Relaxed structures: Fm-3m Co2FeSi(111) on Fm-3m Cu(111)

3 cells of Co2FeSi(111) on 7 of Cu(111), with [11-2] along [2-31]; the film is strained by −2.4% and −2.4% in the plane and +2.7% along its normal. The learned potential PET-MAD placed the film on the substrate, for up to three pairs of terminations. DFT then relaxed up to 6 Å on each side of the interface, with the rest of the substrate held and the rest of the film rigid, and the same atoms of each slab alone.

The interface (24 Co, 42 Cu, 12 Fe and 12 Si atoms), relaxed in r2SCAN+rVV10:
90
Lattice="-1.262 6.5574 0 -5.0479 -4.3716 0 0 0 38.4" pbc="T T F"
Cu -5.047 -1.462 6.971
Cu -2.523 -1.462 6.971
Cu -3.785 0.724 6.971
Cu -1.261 0.724 6.971
Cu -5.047 2.91 6.971
Cu -2.523 2.91 6.971
Cu -1.261 5.095 6.971
Cu -5.048 -2.92 8.998
Cu -3.786 -0.734 8.998
Cu -1.262 -0.734 8.998
Cu -5.048 1.452 8.998
Cu -2.524 1.452 8.998
Cu -3.786 3.638 8.998
Cu -1.262 3.638 8.998
Cu -3.781 -2.184 11.031
Cu -5.043 0.002 11.031
Cu -2.519 0.002 11.031
Cu -6.305 2.188 11.031
Cu -3.781 2.188 11.031
Cu -1.257 2.188 11.031
Cu -2.519 4.374 11.031
Cu -5.069 -1.466 13.086
Cu -2.516 -1.445 13.095
Cu -3.786 0.73 13.052
Cu -1.241 0.717 13.083
Cu -5.047 2.938 13.084
Cu -2.535 2.92 13.095
Cu -1.26 5.089 13.096
Cu -3.818 -0.739 15.079
Cu -2.492 1.424 15.074
Cu -5.03 1.488 15.075
Cu -5.042 -2.919 15.196
Cu -1.206 -0.757 15.183
Cu -1.304 3.609 15.185
Cu -3.784 3.695 15.173
Cu -3.687 2.17 17.037
Cu -2.575 -0.066 17.051
Cu -5.066 0.084 17.053
Cu -3.813 -2.135 17.3
Cu -1.278 2.117 17.299
Cu -6.229 2.191 17.302
Cu -2.51 4.364 17.882
Co -5.422 -0.851 19.114
Co -1.591 0.06 19.116
Co -4.295 2.922 19.112
Fe -3.299 -1.44 19.747
Fe -5.867 1.378 19.744
Fe -2.143 2.194 19.745
Co -5.032 -2.932 20.681
Co -3.77 0.711 20.667
Co -2.508 4.354 20.66
Si -5.449 -0.758 21.436
Si -1.66 -0.007 21.436
Si -4.205 2.899 21.435
Co -3.345 -1.469 22.257
Co -5.876 1.432 22.257
Co -2.098 2.173 22.256
Fe -5.036 -2.931 23.046
Fe -3.774 0.712 23.05
Fe -2.511 4.355 23.051
Co -5.457 -0.745 23.899
Co -1.672 -0.015 23.899
Co -4.196 2.898 23.898
Si -3.357 -1.472 24.679
Si -5.88 1.442 24.679
Si -2.095 2.171 24.679
Co -5.039 -2.929 25.507
Co -3.777 0.714 25.507
Co -2.515 4.357 25.507
Fe -5.46 -0.744 26.335
Fe -1.674 -0.015 26.335
Fe -4.198 2.899 26.335
Co -3.357 -1.472 27.163
Co -5.88 1.442 27.163
Co -2.095 2.171 27.163
Si -5.039 -2.929 27.991
Si -3.777 0.714 27.991
Si -2.515 4.357 27.991
Co -5.46 -0.744 28.819
Co -1.674 -0.015 28.819
Co -4.198 2.899 28.819
Fe -3.357 -1.472 29.646
Fe -5.88 1.442 29.646
Fe -2.095 2.171 29.646
Co -5.039 -2.929 30.474
Co -3.777 0.714 30.474
Co -2.515 4.357 30.474
Si -5.46 -0.744 31.302
Si -1.674 -0.015 31.302
Si -4.198 2.899 31.302

The strained slab of Fm-3m Co2FeSi(111) alone (24 Co, 12 Fe and 12 Si atoms), relaxed in r2SCAN+rVV10:
48
Lattice="-1.262 6.5574 0 -5.0479 -4.3716 0 0 0 25.6" pbc="T T F"
Co -5.452 -0.747 6.739
Co -1.666 -0.019 6.739
Co -4.19 2.896 6.739
Fe -3.348 -1.476 7.535
Fe -5.872 1.438 7.535
Fe -2.086 2.167 7.535
Co -5.031 -2.933 8.335
Co -3.769 0.71 8.335
Co -2.507 4.353 8.335
Si -5.451 -0.748 9.097
Si -1.665 -0.019 9.097
Si -4.189 2.895 9.097
Co -3.349 -1.476 9.971
Co -5.873 1.439 9.971
Co -2.087 2.167 9.971
Fe -5.032 -2.933 10.752
Fe -3.77 0.71 10.752
Fe -2.508 4.353 10.752
Co -5.453 -0.747 11.594
Co -1.667 -0.018 11.594
Co -4.191 2.896 11.594
Si -3.352 -1.475 12.386
Si -5.875 1.439 12.386
Si -2.09 2.168 12.386
Co -5.034 -2.932 13.214
Co -3.772 0.711 13.214
Co -2.51 4.354 13.214
Fe -5.455 -0.746 14.042
Fe -1.669 -0.018 14.042
Fe -4.193 2.897 14.042
Co -3.352 -1.475 14.87
Co -5.875 1.439 14.87
Co -2.09 2.168 14.87
Si -5.034 -2.932 15.698
Si -3.772 0.711 15.698
Si -2.51 4.354 15.698
Co -5.455 -0.746 16.525
Co -1.669 -0.018 16.525
Co -4.193 2.897 16.525
Fe -3.352 -1.475 17.353
Fe -5.875 1.439 17.353
Fe -2.09 2.168 17.353
Co -5.034 -2.932 18.181
Co -3.772 0.711 18.181
Co -2.51 4.354 18.181
Si -5.455 -0.746 19.009
Si -1.669 -0.018 19.009
Si -4.193 2.897 19.009

The interface (24 Co, 42 Cu, 12 Fe and 12 Si atoms), relaxed in r2SCAN+rVV10:
90
Lattice="-1.262 6.5574 0 -5.0479 -4.3716 0 0 0 38.4" pbc="T T F"
Cu -5.047 -1.462 6.935
Cu -2.523 -1.462 6.935
Cu -3.785 0.724 6.935
Cu -1.261 0.724 6.935
Cu -5.047 2.91 6.935
Cu -2.523 2.91 6.935
Cu -1.261 5.095 6.935
Cu -5.048 -2.92 8.963
Cu -3.786 -0.734 8.963
Cu -1.262 -0.734 8.963
Cu -5.048 1.452 8.963
Cu -2.524 1.452 8.963
Cu -3.786 3.638 8.963
Cu -1.262 3.638 8.963
Cu -3.781 -2.184 10.995
Cu -5.043 0.002 10.995
Cu -2.519 0.002 10.995
Cu -6.305 2.188 10.995
Cu -3.781 2.188 10.995
Cu -1.257 2.188 10.995
Cu -2.519 4.374 10.995
Cu -3.785 0.732 13.007
Cu -5.074 -1.468 13.057
Cu -2.511 -1.441 13.052
Cu -1.234 0.719 13.055
Cu -5.05 2.948 13.055
Cu -2.539 2.921 13.053
Cu -1.26 5.087 13.052
Cu -3.811 -0.739 15.024
Cu -2.491 1.429 15.024
Cu -5.035 1.485 15.018
Cu -1.192 -0.757 15.148
Cu -1.316 3.598 15.143
Cu -3.789 3.713 15.136
Cu -5.04 -2.915 15.22
Cu -2.562 -0.044 16.982
Cu -5.059 0.053 16.969
Cu -3.724 2.173 16.956
Cu -3.803 -2.111 17.337
Cu -1.313 2.118 17.336
Cu -6.208 2.168 17.327
Cu -2.512 4.372 17.57
Fe -5.399 -0.764 19.127
Fe -1.637 0.028 19.127
Fe -4.195 2.88 19.123
Co -3.308 -1.476 19.919
Co -5.858 1.434 19.924
Co -2.062 2.184 19.929
Si -5.003 -2.928 20.598
Si -3.744 0.715 20.577
Si -2.482 4.357 20.57
Co -5.423 -0.743 21.519
Co -1.641 -0.013 21.518
Co -4.165 2.9 21.518
Fe -3.319 -1.471 22.311
Fe -5.849 1.44 22.312
Fe -2.064 2.176 22.314
Co -5.006 -2.928 23.133
Co -3.745 0.715 23.133
Co -2.483 4.359 23.143
Si -5.427 -0.742 23.943
Si -1.643 -0.011 23.944
Si -4.168 2.9 23.943
Co -3.325 -1.47 24.755
Co -5.849 1.444 24.755
Co -2.063 2.173 24.755
Fe -5.008 -2.927 25.583
Fe -3.746 0.716 25.583
Fe -2.484 4.359 25.583
Co -5.429 -0.742 26.411
Co -1.643 -0.013 26.411
Co -4.167 2.901 26.411
Si -3.325 -1.47 27.239
Si -5.849 1.444 27.239
Si -2.063 2.173 27.239
Co -5.008 -2.927 28.067
Co -3.746 0.716 28.067
Co -2.484 4.359 28.067
Fe -5.429 -0.742 28.894
Fe -1.643 -0.013 28.894
Fe -4.167 2.901 28.894
Co -3.325 -1.47 29.722
Co -5.849 1.444 29.722
Co -2.063 2.173 29.722
Si -5.008 -2.927 30.55
Si -3.746 0.716 30.55
Si -2.484 4.359 30.55
Co -5.429 -0.742 31.378
Co -1.643 -0.013 31.378
Co -4.167 2.901 31.378

The strained slab of Fm-3m Co2FeSi(111) alone (24 Co, 12 Fe and 12 Si atoms), relaxed in r2SCAN+rVV10:
48
Lattice="-1.262 6.5574 0 -5.0479 -4.3716 0 0 0 25.6" pbc="T T F"
Fe -5.421 -0.742 6.737
Fe -1.635 -0.014 6.737
Fe -4.159 2.901 6.737
Co -3.318 -1.471 7.602
Co -5.842 1.444 7.602
Co -2.056 2.172 7.602
Si -5.001 -2.928 8.15
Si -3.739 0.715 8.15
Si -2.477 4.358 8.15
Co -5.421 -0.742 9.128
Co -1.636 -0.013 9.128
Co -4.16 2.901 9.128
Fe -3.32 -1.47 9.955
Fe -5.844 1.444 9.954
Fe -2.058 2.173 9.954
Co -5.003 -2.927 10.762
Co -3.741 0.716 10.762
Co -2.479 4.359 10.761
Si -5.425 -0.741 11.574
Si -1.639 -0.012 11.574
Si -4.163 2.902 11.574
Co -3.322 -1.47 12.386
Co -5.846 1.445 12.386
Co -2.06 2.173 12.386
Fe -5.004 -2.927 13.214
Fe -3.742 0.716 13.214
Fe -2.481 4.359 13.214
Co -5.425 -0.741 14.042
Co -1.639 -0.012 14.042
Co -4.163 2.902 14.042
Si -3.322 -1.47 14.87
Si -5.846 1.445 14.87
Si -2.06 2.173 14.87
Co -5.004 -2.927 15.698
Co -3.742 0.716 15.698
Co -2.481 4.359 15.698
Fe -5.425 -0.741 16.525
Fe -1.639 -0.012 16.525
Fe -4.163 2.902 16.525
Co -3.322 -1.47 17.353
Co -5.846 1.445 17.353
Co -2.06 2.173 17.353
Si -5.004 -2.927 18.181
Si -3.742 0.716 18.181
Si -2.481 4.359 18.181
Co -5.425 -0.741 19.009
Co -1.639 -0.012 19.009
Co -4.163 2.902 19.009

The interface (24 Co, 42 Cu, 12 Fe and 12 Si atoms), relaxed in r2SCAN+rVV10:
90
Lattice="-1.262 6.5574 0 -5.0479 -4.3716 0 0 0 38.4" pbc="T T F"
Cu -5.047 -1.462 6.964
Cu -2.523 -1.462 6.964
Cu -3.785 0.724 6.964
Cu -1.261 0.724 6.964
Cu -5.047 2.91 6.964
Cu -2.523 2.91 6.964
Cu -1.261 5.095 6.964
Cu -5.048 -2.92 8.992
Cu -3.786 -0.734 8.992
Cu -1.262 -0.734 8.992
Cu -5.048 1.452 8.992
Cu -2.524 1.452 8.992
Cu -3.786 3.638 8.992
Cu -1.262 3.638 8.992
Cu -3.781 -2.184 11.024
Cu -5.043 0.002 11.024
Cu -2.519 0.002 11.024
Cu -6.305 2.188 11.024
Cu -3.781 2.188 11.024
Cu -1.257 2.188 11.024
Cu -2.519 4.374 11.024
Cu -5.046 -1.455 13.043
Cu -2.502 -1.467 13.086
Cu -3.799 0.734 13.083
Cu -1.283 0.718 13.086
Cu -5.038 2.928 13.08
Cu -2.515 2.903 13.082
Cu -1.26 5.125 13.088
Cu -5.069 -2.923 15.071
Cu -3.765 -0.746 15.072
Cu -1.25 3.666 15.076
Cu -1.26 -0.733 15.224
Cu -2.576 1.421 15.171
Cu -5.046 1.522 15.168
Cu -3.721 3.609 15.163
Cu -3.798 -2.224 17.023
Cu -4.996 0.002 17.036
Cu -1.276 2.224 17.034
Cu -5.058 -4.315 17.306
Cu -2.557 -0.04 17.314
Cu -2.463 4.36 17.319
Cu -3.783 2.188 17.735
Si -2.902 -2.139 19.078
Si -5.55 0.766 19.077
Si -1.696 1.401 19.081
Co -4.617 -3.615 19.784
Co -3.413 0.025 19.784
Co -2.12 3.619 19.793
Fe -5.066 -1.448 20.446
Fe -1.28 -0.718 20.463
Fe -3.806 2.195 20.493
Co -2.963 -2.168 21.417
Co -5.495 0.736 21.417
Co -1.698 1.462 21.419
Si -4.644 -3.631 22.18
Si -3.391 0.013 22.18
Si -2.124 3.65 22.182
Co -5.069 -1.447 22.995
Co -1.284 -0.718 22.988
Co -3.807 2.196 23.001
Fe -2.966 -2.174 23.828
Fe -5.492 0.738 23.828
Fe -1.702 1.467 23.829
Co -4.649 -3.633 24.63
Co -3.387 0.01 24.63
Co -2.125 3.653 24.63
Si -5.07 -1.447 25.457
Si -1.284 -0.718 25.457
Si -3.808 2.196 25.457
Co -2.966 -2.175 26.285
Co -5.49 0.739 26.285
Co -1.704 1.468 26.285
Fe -4.649 -3.633 27.113
Fe -3.387 0.01 27.113
Fe -2.125 3.653 27.113
Co -5.07 -1.447 27.941
Co -1.284 -0.718 27.941
Co -3.808 2.196 27.941
Si -2.966 -2.175 28.769
Si -5.49 0.739 28.769
Si -1.704 1.468 28.769
Co -4.649 -3.633 29.597
Co -3.387 0.01 29.597
Co -2.125 3.653 29.597
Fe -5.07 -1.447 30.425
Fe -1.284 -0.718 30.425
Fe -3.808 2.196 30.425
Co -2.966 -2.175 31.253
Co -5.49 0.739 31.253
Co -1.704 1.468 31.253

The strained slab of Fm-3m Co2FeSi(111) alone (24 Co, 12 Fe and 12 Si atoms), relaxed in r2SCAN+rVV10:
48
Lattice="-1.262 6.5574 0 -5.0479 -4.3716 0 0 0 25.6" pbc="T T F"
Si -2.968 -2.17 6.846
Si -5.492 0.744 6.846
Si -1.706 1.473 6.846
Co -4.653 -3.627 7.564
Co -3.391 0.016 7.564
Co -2.129 3.659 7.564
Fe -5.072 -1.441 8.181
Fe -1.287 -0.712 8.181
Fe -3.811 2.202 8.181
Co -2.968 -2.17 9.192
Co -5.492 0.744 9.192
Co -1.707 1.473 9.192
Si -4.652 -3.627 9.917
Si -3.39 0.016 9.917
Si -2.128 3.659 9.917
Co -5.072 -1.441 10.751
Co -1.286 -0.713 10.751
Co -3.81 2.202 10.751
Fe -2.969 -2.17 11.586
Fe -5.493 0.744 11.586
Fe -1.707 1.473 11.586
Co -4.651 -3.627 12.386
Co -3.389 0.015 12.386
Co -2.127 3.659 12.386
Si -5.072 -1.442 13.214
Si -1.286 -0.713 13.214
Si -3.81 2.201 13.214
Co -2.968 -2.17 14.042
Co -5.492 0.744 14.042
Co -1.707 1.473 14.042
Fe -4.651 -3.627 14.87
Fe -3.389 0.015 14.87
Fe -2.127 3.659 14.87
Co -5.072 -1.442 15.698
Co -1.286 -0.713 15.698
Co -3.81 2.201 15.698
Si -2.968 -2.17 16.525
Si -5.492 0.744 16.525
Si -1.707 1.473 16.525
Co -4.651 -3.627 17.353
Co -3.389 0.015 17.353
Co -2.127 3.659 17.353
Fe -5.072 -1.442 18.181
Fe -1.286 -0.713 18.181
Fe -3.81 2.201 18.181
Co -2.968 -2.17 19.009
Co -5.492 0.744 19.009
Co -1.707 1.473 19.009
